Relaxed structures from a DFT study of the gas-phase abstraction Ir(acac)(cod) + H → Ir(cyclo[CH2CH2CHCHCH2CHCHCH])(acac) + H2; acac: acetylacetonate, cod: 1,5-cyclooctadiene

They can include metastable forms and fragments. Learned potentials proposed many of the starting structures.

A free molecule (13 C, 18 H, 1 Ir and 2 O atoms, doublet), relaxed in ωB97X-D3(BJ):
34
pbc="F F F"
Ir 0.138 0.069 0.128
C -3.917 0.045 -1.413
H -4.428 0.336 -0.482
H -4.52 -0.706 -1.941
H -3.831 0.95 -2.034
C -2.532 -0.452 -1.077
O -1.804 0.393 -0.462
C -2.161 -1.757 -1.448
H -2.911 -2.352 -1.968
C -0.918 -2.369 -1.211
C -0.694 -3.788 -1.673
H -1.574 -4.214 -2.172
H -0.429 -4.409 -0.803
H 0.165 -3.808 -2.362
O 0.085 -1.842 -0.627
C 1.762 -0.557 1.389
H 1.82 -1.651 1.435
C 1.515 0.112 2.635
H 1.439 -0.487 3.546
C 1.007 1.529 2.629
H 1.823 2.274 2.583
H 0.472 1.732 3.57
C 0.044 1.701 1.452
H -1.004 1.854 1.737
C 0.42 2.14 0.155
H -0.376 2.603 -0.442
C 1.828 2.519 -0.266
H 2.101 3.516 0.125
H 1.827 2.606 -1.365
C 2.85 1.453 0.155
H 3.703 1.459 -0.541
H 3.271 1.679 1.147
C 2.22 0.061 0.175
H 2.61 -0.638 -0.575
